Relaxed structures from a DFT study of the perfect 60° dislocation in CdTe (F-43m)

They can include metastable forms and reference structures, such as a clean host or a free molecule. Learned potentials proposed many of the starting structures, and made any amorphous part.

A clean dipole's atoms and cell (144 Cd and 144 Te atoms), relaxed in r2SCAN:
288
Lattice="21.716 -22.8103 -1.2142 25.8695 22.8103 1.2142 0 0 9.274" pbc="T T T"
Te 21.87 -21.398 0.036
Te 16.929 -17.596 0.238
Te 24.86 -17.596 0.238
Cd 19.605 -16.618 0.246
Cd 27.536 -16.619 0.246
Te 19.919 -13.794 0.441
Te 27.85 -13.795 0.441
Cd 14.664 -12.817 0.448
Cd 22.595 -12.817 0.448
Cd 30.526 -12.817 0.448
Te 14.977 -9.993 0.643
Te 22.908 -9.993 0.643
Te 30.839 -9.993 0.643
Cd 9.723 -9.015 0.651
Cd 17.654 -9.015 0.651
Cd 25.585 -9.015 0.651
Cd 33.516 -9.015 0.651
Te 10.036 -6.191 0.846
Te 17.967 -6.191 0.846
Te 25.898 -6.191 0.845
Te 33.829 -6.191 0.845
Cd 12.713 -5.214 0.853
Cd 20.644 -5.213 0.853
Cd 28.575 -5.214 0.853
Cd 36.506 -5.213 0.853
Te 5.095 -2.389 1.048
Te 13.026 -2.389 1.048
Te 20.957 -2.389 1.048
Te 28.888 -2.389 1.047
Te 36.819 -2.389 1.048
Te 44.75 -2.389 1.048
Cd 7.772 -1.412 1.056
Cd 15.703 -1.412 1.055
Cd 23.634 -1.412 1.055
Cd 31.565 -1.412 1.055
Cd 39.495 -1.412 1.056
Te 23.947 1.412 1.25
Te 31.878 1.412 1.25
Te 8.085 1.412 1.25
Te 16.016 1.412 1.25
Te 39.809 1.413 1.25
Cd 2.831 2.39 1.258
Cd 10.762 2.39 1.258
Cd 18.693 2.39 1.258
Cd 26.623 2.39 1.257
Cd 34.554 2.39 1.258
Cd 42.485 2.39 1.258
Te 11.075 5.214 1.453
Te 19.006 5.214 1.452
Te 26.936 5.214 1.452
Te 34.867 5.214 1.452
Cd 13.751 6.191 1.46
Cd 21.682 6.192 1.46
Cd 29.613 6.192 1.46
Cd 37.544 6.192 1.46
Te 14.064 9.015 1.655
Te 21.995 9.016 1.655
Te 29.926 9.016 1.655
Te 37.857 9.016 1.655
Cd 16.741 9.994 1.662
Cd 24.672 9.994 1.662
Cd 32.603 9.994 1.662
Te 17.054 12.818 1.857
Te 24.985 12.818 1.857
Te 32.916 12.818 1.857
Cd 19.731 13.795 1.865
Cd 27.662 13.795 1.865
Te 20.044 16.619 2.06
Te 27.975 16.619 2.06
Cd 22.721 17.597 2.068
Cd 30.652 17.597 2.068
Cd 25.71 21.399 2.27
Cd 20.581 -20.42 2.362
Te 20.894 -17.596 2.557
Cd 23.571 -16.619 2.565
Te 15.953 -13.794 2.759
Te 23.884 -13.794 2.759
Te 31.815 -13.795 2.759
Cd 18.63 -12.817 2.767
Cd 26.561 -12.817 2.767
Te 11.012 -9.993 2.962
Te 18.943 -9.993 2.962
Te 26.874 -9.993 2.962
Te 34.805 -9.993 2.962
Cd 13.689 -9.015 2.97
Cd 21.62 -9.015 2.969
Cd 29.551 -9.015 2.969
Te 6.071 -6.191 3.164
Te 14.002 -6.191 3.164
Te 21.933 -6.191 3.164
Te 29.864 -6.191 3.164
Te 37.795 -6.191 3.164
Cd 8.748 -5.214 3.172
Cd 16.679 -5.213 3.172
Cd 24.609 -5.214 3.171
Cd 32.54 -5.214 3.171
Cd 40.471 -5.213 3.172
Te 9.06 -2.389 3.367
Te 16.991 -2.389 3.366
Te 24.922 -2.389 3.366
Te 32.853 -2.39 3.366
Te 40.784 -2.389 3.367
Cd 3.806 -1.412 3.374
Cd 11.737 -1.412 3.374
Cd 19.668 -1.412 3.374
Cd 27.599 -1.412 3.373
Cd 35.53 -1.412 3.374
Cd 43.461 -1.412 3.374
Te 4.12 1.412 3.569
Te 12.051 1.412 3.569
Te 19.981 1.412 3.569
Te 27.912 1.412 3.568
Te 35.843 1.412 3.569
Te 43.774 1.412 3.569
Cd 6.796 2.39 3.576
Cd 14.727 2.39 3.576
Cd 22.658 2.39 3.576
Cd 30.589 2.39 3.576
Cd 38.52 2.39 3.576
Te 7.109 5.214 3.771
Te 15.04 5.214 3.771
Te 22.971 5.214 3.771
Te 30.902 5.214 3.771
Te 38.833 5.214 3.771
Cd 9.786 6.192 3.779
Cd 17.717 6.192 3.779
Cd 25.647 6.192 3.778
Cd 33.578 6.192 3.779
Cd 41.509 6.192 3.779
Te 18.03 9.016 3.973
Te 25.961 9.016 3.973
Te 33.892 9.016 3.973
Cd 12.776 9.993 3.981
Cd 20.706 9.994 3.981
Cd 28.637 9.994 3.981
Cd 36.568 9.993 3.981
Te 21.019 12.818 4.176
Te 28.95 12.818 4.176
Cd 15.765 13.795 4.183
Cd 23.696 13.795 4.183
Cd 31.627 13.795 4.183
Te 24.009 16.62 4.379
Cd 26.686 17.597 4.386
Te 26.999 20.421 4.581
Te 21.87 -21.398 4.673
Te 16.929 -17.596 4.876
Te 24.86 -17.596 4.876
Cd 19.605 -16.619 4.883
Cd 27.536 -16.619 4.883
Te 19.919 -13.794 5.078
Te 27.85 -13.795 5.078
Cd 14.664 -12.817 5.085
Cd 22.595 -12.817 5.086
Cd 30.526 -12.817 5.085
Te 14.977 -9.993 5.28
Te 22.908 -9.993 5.28
Te 30.839 -9.993 5.28
Cd 9.723 -9.015 5.288
Cd 17.654 -9.015 5.288
Cd 25.585 -9.015 5.288
Cd 33.516 -9.015 5.288
Te 10.036 -6.191 5.483
Te 17.967 -6.191 5.483
Te 25.898 -6.191 5.482
Te 33.829 -6.191 5.482
Cd 12.713 -5.214 5.49
Cd 20.644 -5.213 5.49
Cd 28.575 -5.214 5.49
Cd 36.506 -5.214 5.49
Te 5.095 -2.389 5.685
Te 13.026 -2.389 5.685
Te 20.957 -2.389 5.685
Te 28.888 -2.39 5.684
Te 36.819 -2.389 5.685
Te 44.75 -2.389 5.685
Cd 7.772 -1.412 5.693
Cd 15.702 -1.412 5.692
Cd 23.634 -1.412 5.692
Cd 31.564 -1.412 5.692
Cd 39.495 -1.412 5.693
Te 8.085 1.412 5.887
Te 16.016 1.412 5.887
Te 23.947 1.412 5.887
Te 31.878 1.412 5.887
Te 39.809 1.413 5.887
Cd 2.831 2.39 5.895
Cd 10.762 2.39 5.895
Cd 18.692 2.39 5.895
Cd 26.623 2.39 5.894
Cd 34.554 2.39 5.895
Cd 42.485 2.39 5.895
Te 11.075 5.214 6.09
Te 19.005 5.214 6.089
Te 26.936 5.214 6.089
Te 34.867 5.214 6.089
Cd 13.751 6.191 6.097
Cd 21.682 6.192 6.097
Cd 29.613 6.192 6.097
Cd 37.544 6.192 6.097
Te 14.064 9.015 6.292
Te 21.995 9.016 6.292
Te 29.926 9.016 6.292
Te 37.857 9.016 6.292
Cd 16.741 9.993 6.299
Cd 24.672 9.994 6.299
Cd 32.603 9.994 6.299
Te 17.054 12.817 6.494
Te 24.985 12.818 6.494
Te 32.916 12.818 6.494
Cd 19.731 13.795 6.502
Cd 27.662 13.795 6.502
Te 20.044 16.619 6.697
Te 27.975 16.619 6.697
Cd 22.721 17.597 6.705
Cd 30.652 17.597 6.705
Cd 25.71 21.399 6.907
Cd 20.581 -20.42 6.999
Te 20.894 -17.596 7.194
Cd 23.571 -16.619 7.202
Te 15.953 -13.794 7.396
Te 23.884 -13.795 7.396
Te 31.815 -13.795 7.396
Cd 18.63 -12.817 7.404
Cd 26.561 -12.817 7.404
Te 11.012 -9.993 7.599
Te 18.943 -9.993 7.599
Te 26.874 -9.993 7.599
Te 34.805 -9.993 7.599
Cd 13.689 -9.015 7.607
Cd 21.62 -9.015 7.606
Cd 29.551 -9.015 7.606
Te 6.071 -6.191 7.801
Te 14.002 -6.191 7.801
Te 21.933 -6.191 7.801
Te 29.864 -6.191 7.801
Te 37.795 -6.191 7.801
Cd 8.748 -5.214 7.809
Cd 16.679 -5.213 7.809
Cd 24.609 -5.214 7.808
Cd 32.54 -5.214 7.808
Cd 40.471 -5.213 7.809
Te 9.061 -2.389 8.004
Te 16.991 -2.389 8.003
Te 24.922 -2.389 8.003
Te 32.853 -2.389 8.003
Te 40.784 -2.389 8.004
Cd 3.806 -1.412 8.011
Cd 11.737 -1.412 8.011
Cd 19.668 -1.412 8.011
Cd 27.599 -1.412 8.011
Cd 35.53 -1.412 8.011
Cd 43.461 -1.411 8.011
Te 4.12 1.412 8.206
Te 12.051 1.412 8.206
Te 19.981 1.412 8.206
Te 27.912 1.412 8.205
Te 35.843 1.412 8.206
Te 43.774 1.413 8.206
Cd 6.796 2.39 8.214
Cd 14.727 2.39 8.213
Cd 22.658 2.39 8.213
Cd 30.589 2.39 8.213
Cd 38.52 2.39 8.213
Te 7.109 5.214 8.408
Te 15.04 5.214 8.408
Te 22.971 5.214 8.408
Te 30.902 5.214 8.408
Te 38.833 5.214 8.408
Cd 9.786 6.191 8.416
Cd 17.717 6.192 8.416
Cd 25.647 6.192 8.415
Cd 33.578 6.192 8.416
Cd 41.509 6.192 8.416
Te 18.03 9.016 8.61
Te 25.961 9.016 8.61
Te 33.892 9.016 8.61
Cd 12.776 9.993 8.618
Cd 20.706 9.994 8.618
Cd 28.637 9.994 8.618
Cd 36.568 9.993 8.618
Te 21.019 12.818 8.813
Te 28.95 12.818 8.813
Cd 15.765 13.795 8.82
Cd 23.696 13.795 8.82
Cd 31.627 13.795 8.82
Te 24.009 16.619 9.015
Cd 26.686 17.597 9.023
Te 26.999 20.421 9.218

A clean dipole's atoms and cell (144 Cd and 144 Te atoms), relaxed in r2SCAN:
288
Lattice="20.1142 -22.7203 -2.2906 28.0527 22.7203 2.3501 0 0 9.274" pbc="T T T"
Te 17.736 -17.508 0.001
Te 25.764 -17.508 0.011
Cd 20.412 -16.561 0.006
Te 12.377 -13.721 -0.007
Te 20.404 -13.721 0.004
Te 28.432 -13.721 0.014
Cd 15.052 -12.774 -0.002
Cd 23.08 -12.774 0.009
Cd 31.108 -12.774 0.019
Te 15.045 -9.934 -0.003
Te 23.072 -9.934 0.007
Te 31.1 -9.934 0.017
Cd 9.694 -8.987 -0.009
Cd 17.721 -8.987 0.001
Cd 25.749 -8.987 0.011
Cd 33.777 -8.987 0.021
Te 9.686 -6.148 -0.011
Te 17.713 -6.148 0
Te 25.741 -6.148 0.01
Te 33.769 -6.147 0.019
Cd 12.362 -5.2 -0.006
Cd 20.389 -5.2 0.004
Cd 28.417 -5.2 0.014
Cd 36.445 -5.2 0.024
Te 4.327 -2.361 -0.018
Te 12.355 -2.361 -0.007
Te 20.382 -2.361 0.003
Te 28.41 -2.361 0.012
Te 36.438 -2.361 0.022
Te 44.465 -2.361 0.032
Cd 7.003 -1.414 -0.013
Cd 15.03 -1.414 -0.003
Cd 23.058 -1.413 0.007
Cd 31.086 -1.413 0.017
Cd 39.114 -1.414 0.027
Te 19.081 -21.295 2.321
Cd 21.757 -20.348 2.326
Te 21.749 -17.508 2.325
Cd 16.398 -16.561 2.319
Cd 24.426 -16.561 2.329
Te 16.39 -13.721 2.317
Te 24.418 -13.721 2.328
Cd 19.066 -12.774 2.322
Cd 27.094 -12.774 2.332
Te 11.031 -9.934 2.31
Te 19.059 -9.934 2.32
Te 27.086 -9.935 2.33
Te 35.115 -9.934 2.34
Cd 13.708 -8.987 2.315
Cd 21.735 -8.987 2.325
Cd 29.763 -8.987 2.335
Te 5.672 -6.148 2.303
Te 13.7 -6.148 2.313
Te 21.727 -6.148 2.323
Te 29.755 -6.147 2.333
Te 37.783 -6.147 2.343
Cd 8.348 -5.2 2.308
Cd 16.376 -5.2 2.318
Cd 24.403 -5.2 2.328
Cd 32.431 -5.2 2.338
Cd 40.459 -5.2 2.347
Te 8.341 -2.361 2.306
Te 16.368 -2.361 2.316
Te 24.396 -2.361 2.326
Te 32.424 -2.361 2.336
Te 40.451 -2.361 2.345
Cd 2.989 -1.414 2.3
Cd 11.017 -1.414 2.311
Cd 19.044 -1.413 2.321
Cd 27.072 -1.414 2.33
Cd 35.1 -1.414 2.34
Cd 43.128 -1.414 2.35
Te 2.981 1.426 2.299
Te 11.009 1.426 2.309
Te 19.037 1.426 2.319
Te 27.065 1.426 2.328
Te 35.092 1.426 2.338
Te 43.12 1.426 2.348
Cd 5.657 2.373 2.304
Cd 13.685 2.373 2.314
Cd 21.713 2.374 2.323
Cd 29.741 2.373 2.333
Cd 37.768 2.373 2.343
Te 13.678 5.213 2.312
Te 21.705 5.213 2.322
Te 29.733 5.213 2.331
Te 37.761 5.213 2.341
Cd 8.326 6.16 2.306
Cd 16.354 6.16 2.317
Cd 24.382 6.16 2.326
Cd 32.409 6.16 2.336
Cd 40.437 6.16 2.346
Te 16.346 9 2.315
Te 24.374 9 2.324
Te 32.402 8.999 2.334
Cd 19.022 9.947 2.319
Cd 27.05 9.947 2.329
Cd 35.078 9.947 2.338
Te 19.015 12.786 2.317
Te 27.043 12.786 2.327
Te 35.071 12.786 2.336
Cd 21.691 13.733 2.322
Cd 29.719 13.733 2.331
Te 21.683 16.573 2.32
Te 29.711 16.572 2.329
Cd 24.359 17.52 2.324
Cd 32.387 17.52 2.334
Cd 27.028 21.306 2.327
Cd 45.796 2.373 2.353
Te 17.736 -17.508 4.638
Te 25.764 -17.508 4.648
Cd 20.412 -16.561 4.643
Te 12.377 -13.721 4.631
Te 20.404 -13.721 4.641
Cd 15.053 -12.774 4.635
Cd 23.08 -12.774 4.646
Te 15.045 -9.934 4.634
Te 23.072 -9.934 4.644
Cd 9.694 -8.987 4.628
Cd 17.721 -8.987 4.638
Cd 25.749 -8.987 4.648
Te 9.686 -6.148 4.626
Te 17.713 -6.148 4.637
Te 25.741 -6.148 4.647
Cd 12.362 -5.2 4.631
Cd 20.389 -5.2 4.641
Te 4.327 -2.361 4.619
Te 12.355 -2.361 4.63
Te 20.382 -2.361 4.64
Te 28.41 -2.361 4.649
Cd 7.003 -1.414 4.624
Cd 15.03 -1.414 4.634
Cd 23.058 -1.413 4.644
Te 6.995 1.426 4.622
Te 15.023 1.426 4.633
Te 23.051 1.426 4.642
Cd 9.671 2.373 4.627
Cd 17.699 2.374 4.637
Cd 25.727 2.373 4.647
Te 9.664 5.213 4.625
Te 17.692 5.213 4.636
Te 25.719 5.213 4.645
Cd 12.34 6.16 4.63
Cd 20.368 6.16 4.64
Cd 28.395 6.16 4.649
Te 12.332 8.999 4.628
Te 20.36 9 4.638
Te 28.388 8.999 4.647
Cd 15.008 9.947 4.633
Cd 23.036 9.947 4.642
Te 23.029 12.786 4.64
Te 31.057 12.786 4.65
Cd 17.677 13.733 4.635
Cd 25.705 13.733 4.645
Te 25.697 16.573 4.643
Cd 28.373 17.52 4.648
Te 28.365 20.359 4.646
Te 28.432 -13.721 4.651
Cd 31.108 -12.774 4.656
Te 31.1 -9.934 4.654
Cd 33.777 -8.987 4.658
Te 33.769 -6.147 4.656
Cd 28.417 -5.2 4.651
Cd 36.445 -5.2 4.661
Te 36.438 -2.361 4.659
Te 44.465 -2.361 4.669
Cd 31.086 -1.413 4.654
Cd 39.114 -1.414 4.664
Te 31.078 1.426 4.652
Te 39.106 1.426 4.662
Cd 33.755 2.373 4.656
Cd 41.782 2.373 4.666
Te 33.747 5.213 4.654
Te 41.775 5.212 4.664
Cd 36.423 6.16 4.659
Te 36.416 8.999 4.657
Cd 31.064 9.946 4.652
Cd 39.092 9.947 4.662
Cd 33.733 13.733 4.655
Te 11.031 -9.934 6.947
Te 5.672 -6.148 6.94
Cd 8.348 -5.2 6.945
Te 8.341 -2.361 6.943
Cd 2.989 -1.414 6.937
Cd 11.017 -1.414 6.948
Te 2.981 1.426 6.936
Te 11.009 1.426 6.946
Cd 5.657 2.373 6.941
Te 13.678 5.213 6.949
Cd 8.326 6.16 6.943
Te 19.081 -21.295 6.958
Cd 21.757 -20.348 6.963
Te 21.749 -17.508 6.962
Cd 16.398 -16.561 6.956
Cd 24.426 -16.561 6.966
Te 16.39 -13.721 6.954
Te 24.418 -13.721 6.965
Cd 19.066 -12.774 6.959
Cd 27.094 -12.774 6.97
Te 19.059 -9.934 6.957
Te 27.086 -9.935 6.967
Te 35.115 -9.934 6.977
Cd 13.707 -8.987 6.952
Cd 21.735 -8.987 6.962
Cd 29.763 -8.987 6.972
Te 13.7 -6.148 6.95
Te 21.727 -6.148 6.96
Te 29.755 -6.147 6.97
Te 37.783 -6.147 6.98
Cd 16.376 -5.2 6.955
Cd 24.403 -5.2 6.965
Cd 32.431 -5.2 6.975
Cd 40.459 -5.2 6.984
Te 16.368 -2.361 6.953
Te 24.396 -2.361 6.963
Te 32.424 -2.361 6.973
Te 40.451 -2.361 6.982
Cd 19.044 -1.413 6.958
Cd 27.072 -1.414 6.967
Cd 35.1 -1.414 6.977
Cd 43.128 -1.414 6.987
Te 19.037 1.426 6.956
Te 27.065 1.426 6.965
Te 35.092 1.426 6.975
Te 43.12 1.426 6.985
Cd 13.685 2.373 6.951
Cd 21.713 2.374 6.96
Cd 29.741 2.373 6.97
Cd 37.768 2.373 6.98
Cd 45.796 2.373 6.99
Te 21.705 5.213 6.959
Te 29.733 5.213 6.968
Te 37.761 5.213 6.978
Cd 16.354 6.16 6.954
Cd 24.382 6.16 6.963
Cd 32.409 6.16 6.973
Cd 40.437 6.16 6.983
Te 16.346 9 6.952
Te 24.374 9 6.961
Te 32.402 8.999 6.971
Cd 19.022 9.947 6.956
Cd 27.05 9.947 6.966
Cd 35.078 9.947 6.975
Te 19.015 12.786 6.954
Te 27.043 12.786 6.964
Te 35.071 12.786 6.973
Cd 21.691 13.733 6.959
Cd 29.719 13.733 6.968
Te 21.683 16.573 6.957
Te 29.711 16.572 6.966
Cd 24.359 17.52 6.961
Cd 32.387 17.52 6.971
Cd 27.027 21.306 6.964
Te 6.995 1.426 9.259
Te 15.023 1.426 9.27
Te 23.051 1.426 9.279
Te 31.078 1.426 9.289
Te 39.106 1.426 9.299
Cd 9.671 2.373 9.264
Cd 17.699 2.374 9.274
Cd 25.727 2.373 9.284
Cd 33.755 2.373 9.293
Cd 41.782 2.373 9.303
Te 9.664 5.213 9.262
Te 17.692 5.213 9.273
Te 25.719 5.213 9.282
Te 33.747 5.213 9.291
Te 41.775 5.212 9.301
Cd 12.34 6.16 9.267
Cd 20.368 6.16 9.277
Cd 28.395 6.16 9.286
Cd 36.423 6.16 9.296
Te 12.332 8.999 9.265
Te 20.36 9 9.275
Te 28.388 8.999 9.284
Te 36.416 8.999 9.294
Cd 15.008 9.947 9.27
Cd 23.036 9.947 9.279
Cd 31.064 9.946 9.289
Cd 39.092 9.947 9.299
Te 23.029 12.786 9.277
Te 31.057 12.786 9.287
Cd 17.677 13.733 9.272
Cd 25.705 13.733 9.282
Cd 33.733 13.733 9.292
Te 25.697 16.573 9.28
Cd 28.373 17.52 9.285
Te 28.365 20.359 9.283

A clean dipole's atoms and cell (144 Cd and 144 Te atoms), relaxed in r2SCAN:
288
Lattice="22.1599 -22.6629 -1.1814 26.2732 22.6629 1.1814 0 0 9.274" pbc="T T T"
Te 4.523 -2.355 0.076
Te 12.596 -2.357 0.076
Te 20.667 -2.357 0.076
Te 28.739 -2.357 0.077
Te 36.811 -2.356 0.077
Te 44.884 -2.357 0.077
Cd 7.193 -1.409 0.063
Cd 15.264 -1.409 0.063
Cd 23.336 -1.41 0.063
Cd 31.408 -1.409 0.063
Cd 39.481 -1.409 0.064
Te 10.234 -6.133 0.266
Te 18.306 -6.134 0.266
Te 26.378 -6.134 0.266
Te 34.451 -6.133 0.266
Cd 12.903 -5.186 0.253
Cd 20.975 -5.187 0.253
Cd 29.047 -5.187 0.253
Cd 37.12 -5.186 0.253
Cd 10.543 -8.963 0.442
Cd 18.614 -8.963 0.442
Cd 26.686 -8.964 0.443
Cd 34.759 -8.963 0.442
Te 15.945 -9.91 0.455
Te 24.017 -9.911 0.456
Te 32.09 -9.91 0.456
Te 13.586 -13.688 0.645
Te 21.657 -13.687 0.645
Te 29.73 -13.687 0.645
Cd 16.254 -12.74 0.632
Cd 24.326 -12.741 0.632
Cd 32.399 -12.74 0.632
Te 19.297 -17.466 0.834
Te 27.369 -17.464 0.835
Cd 21.965 -16.517 0.821
Cd 25.393 21.254 1.245
Te 20.363 16.529 1.448
Te 28.436 16.529 1.447
Cd 23.032 17.477 1.434
Cd 31.105 17.478 1.435
Te 18.002 12.753 1.637
Te 26.075 12.752 1.637
Te 34.148 12.753 1.636
Cd 20.671 13.7 1.624
Cd 28.744 13.7 1.623
Te 15.642 8.976 1.826
Te 23.714 8.975 1.826
Te 31.786 8.974 1.826
Cd 18.311 9.923 1.813
Cd 26.383 9.922 1.813
Cd 34.455 9.923 1.813
Te 13.282 5.199 2.016
Te 21.354 5.197 2.016
Te 29.425 5.197 2.015
Te 37.498 5.198 2.016
Cd 7.878 6.146 2.003
Cd 15.951 6.146 2.002
Cd 24.023 6.145 2.002
Cd 32.094 6.145 2.002
Cd 40.167 6.145 2.003
Te 2.848 1.421 2.206
Te 10.921 1.421 2.204
Te 18.992 1.42 2.205
Te 27.064 1.42 2.205
Te 35.136 1.421 2.205
Te 43.208 1.421 2.206
Cd 5.517 2.368 2.19
Cd 13.59 2.369 2.192
Cd 21.661 2.368 2.192
Cd 29.733 2.368 2.192
Cd 37.805 2.368 2.192
Cd 45.878 2.368 2.192
Te 8.56 -2.356 2.395
Te 16.631 -2.357 2.395
Te 24.703 -2.358 2.395
Te 32.775 -2.357 2.395
Te 40.848 -2.357 2.396
Cd 3.155 -1.409 2.382
Cd 11.229 -1.409 2.382
Cd 19.3 -1.41 2.381
Cd 27.372 -1.41 2.382
Cd 35.444 -1.409 2.382
Cd 43.517 -1.409 2.382
Te 6.199 -6.133 2.585
Te 14.271 -6.133 2.584
Te 22.341 -6.134 2.585
Te 30.414 -6.134 2.585
Te 38.487 -6.133 2.585
Cd 8.868 -5.185 2.571
Cd 16.939 -5.186 2.572
Cd 25.011 -5.187 2.572
Cd 33.083 -5.186 2.571
Cd 41.156 -5.186 2.572
Te 11.91 -9.911 2.773
Te 19.981 -9.911 2.775
Te 28.054 -9.911 2.774
Te 36.126 -9.91 2.774
Cd 14.579 -8.963 2.761
Cd 22.65 -8.964 2.761
Cd 30.722 -8.963 2.761
Te 17.621 -13.688 2.964
Te 25.693 -13.687 2.963
Cd 20.29 -12.74 2.951
Cd 28.362 -12.741 2.95
Cd 17.93 -16.518 3.14
Cd 26.001 -16.517 3.14
Te 23.333 -17.465 3.153
Te 20.972 -21.242 3.342
Cd 23.641 -20.295 3.33
Te 26.759 20.306 3.577
Te 24.4 16.53 3.766
Cd 27.069 17.477 3.753
Cd 16.635 13.7 3.942
Cd 24.708 13.7 3.942
Cd 32.78 13.7 3.942
Te 22.038 12.752 3.956
Te 30.111 12.752 3.955
Te 11.606 8.976 4.145
Te 19.678 8.975 4.145
Te 27.75 8.975 4.144
Te 35.822 8.975 4.144
Cd 14.275 9.923 4.132
Cd 22.347 9.922 4.132
Cd 30.419 9.922 4.131
Cd 38.492 9.923 4.131
Te 9.246 5.199 4.335
Te 17.318 5.198 4.334
Te 25.39 5.197 4.334
Te 33.461 5.197 4.334
Te 41.535 5.198 4.334
Cd 11.915 6.147 4.321
Cd 19.987 6.145 4.321
Cd 28.059 6.145 4.321
Cd 36.13 6.145 4.321
Te 6.885 1.421 4.523
Te 14.956 1.421 4.523
Te 23.028 1.419 4.524
Te 31.1 1.42 4.524
Te 39.172 1.42 4.524
Cd 9.554 2.369 4.509
Cd 17.625 2.368 4.51
Cd 25.697 2.367 4.511
Cd 33.769 2.368 4.511
Cd 41.841 2.368 4.511
Te 4.523 -2.355 4.713
Te 12.596 -2.357 4.713
Te 20.667 -2.357 4.713
Te 28.739 -2.357 4.714
Te 36.811 -2.357 4.714
Te 44.884 -2.357 4.714
Cd 7.193 -1.409 4.7
Cd 15.264 -1.409 4.7
Cd 23.336 -1.41 4.7
Cd 31.408 -1.41 4.7
Cd 39.48 -1.409 4.701
Te 10.234 -6.133 4.903
Te 18.306 -6.134 4.903
Te 26.378 -6.134 4.903
Te 34.451 -6.133 4.903
Cd 12.903 -5.186 4.89
Cd 20.975 -5.187 4.89
Cd 29.047 -5.187 4.89
Cd 37.12 -5.186 4.89
Te 15.945 -9.91 5.093
Te 24.017 -9.911 5.093
Te 32.09 -9.91 5.093
Cd 10.543 -8.963 5.079
Cd 18.614 -8.963 5.079
Cd 26.686 -8.964 5.08
Cd 34.759 -8.963 5.08
Te 13.586 -13.688 5.282
Te 21.657 -13.687 5.282
Te 29.73 -13.687 5.282
Cd 16.254 -12.74 5.269
Cd 24.326 -12.741 5.269
Cd 32.399 -12.74 5.269
Te 19.297 -17.466 5.471
Te 27.369 -17.464 5.472
Cd 21.965 -16.517 5.458
Cd 25.393 21.254 5.882
Te 20.363 16.53 6.085
Te 28.436 16.529 6.084
Cd 23.032 17.477 6.071
Cd 31.105 17.478 6.072
Te 18.002 12.753 6.274
Te 26.075 12.752 6.274
Te 34.148 12.753 6.273
Cd 20.672 13.7 6.261
Cd 28.744 13.7 6.26
Cd 26.383 9.922 6.45
Cd 34.455 9.923 6.45
Te 15.642 8.976 6.463
Te 23.714 8.975 6.463
Te 31.786 8.974 6.463
Cd 18.312 9.923 6.45
Cd 7.879 6.146 6.64
Cd 15.951 6.146 6.639
Cd 24.023 6.145 6.639
Cd 32.094 6.145 6.639
Cd 40.167 6.145 6.64
Te 13.282 5.199 6.653
Te 21.354 5.197 6.652
Te 29.425 5.197 6.652
Te 37.498 5.198 6.653
Te 2.848 1.421 6.843
Te 10.921 1.421 6.841
Te 18.992 1.42 6.842
Te 27.064 1.42 6.842
Te 35.136 1.421 6.842
Te 43.208 1.421 6.843
Cd 5.517 2.369 6.827
Cd 13.59 2.369 6.829
Cd 21.661 2.368 6.829
Cd 29.733 2.368 6.829
Cd 37.805 2.368 6.83
Cd 45.878 2.368 6.829
Te 8.56 -2.356 7.032
Te 16.631 -2.357 7.032
Te 24.703 -2.358 7.032
Te 32.775 -2.357 7.032
Te 40.848 -2.357 7.033
Cd 3.155 -1.409 7.019
Cd 11.229 -1.409 7.019
Cd 19.3 -1.41 7.018
Cd 27.372 -1.41 7.019
Cd 35.444 -1.409 7.019
Cd 43.517 -1.409 7.019
Te 6.199 -6.133 7.222
Te 14.271 -6.133 7.221
Te 22.341 -6.134 7.222
Te 30.414 -6.134 7.222
Te 38.487 -6.133 7.222
Cd 8.868 -5.185 7.208
Cd 16.939 -5.186 7.209
Cd 25.011 -5.187 7.209
Cd 33.083 -5.186 7.209
Cd 41.156 -5.186 7.209
Te 11.91 -9.911 7.41
Te 19.982 -9.911 7.412
Te 28.054 -9.911 7.411
Te 36.126 -9.91 7.411
Cd 14.579 -8.963 7.398
Cd 22.65 -8.964 7.398
Cd 30.722 -8.963 7.398
Te 17.621 -13.688 7.601
Te 25.693 -13.687 7.6
Cd 20.29 -12.74 7.588
Cd 28.362 -12.74 7.587
Te 23.333 -17.465 7.79
Cd 17.93 -16.518 7.777
Cd 26.001 -16.517 7.777
Te 20.972 -21.242 7.979
Cd 23.641 -20.295 7.967
Te 26.759 20.306 8.214
Te 24.4 16.529 8.403
Cd 27.069 17.477 8.39
Te 22.038 12.752 8.593
Te 30.111 12.752 8.592
Cd 16.635 13.7 8.579
Cd 24.708 13.7 8.579
Cd 32.78 13.7 8.579
Te 11.606 8.976 8.782
Te 19.678 8.975 8.782
Te 27.75 8.975 8.781
Te 35.822 8.975 8.781
Cd 14.275 9.923 8.769
Cd 22.347 9.922 8.769
Cd 30.419 9.922 8.768
Cd 38.492 9.923 8.768
Te 9.246 5.199 8.972
Te 17.318 5.198 8.971
Te 25.39 5.197 8.971
Te 33.462 5.198 8.971
Te 41.535 5.198 8.971
Cd 11.915 6.147 8.958
Cd 19.987 6.145 8.958
Cd 28.059 6.145 8.958
Cd 36.13 6.145 8.958
Cd 9.554 2.369 9.146
Cd 17.625 2.368 9.147
Cd 25.697 2.367 9.148
Cd 33.769 2.368 9.148
Cd 41.841 2.368 9.148
Te 6.885 1.421 9.16
Te 14.956 1.421 9.16
Te 23.028 1.419 9.161
Te 31.1 1.42 9.161
Te 39.172 1.42 9.161
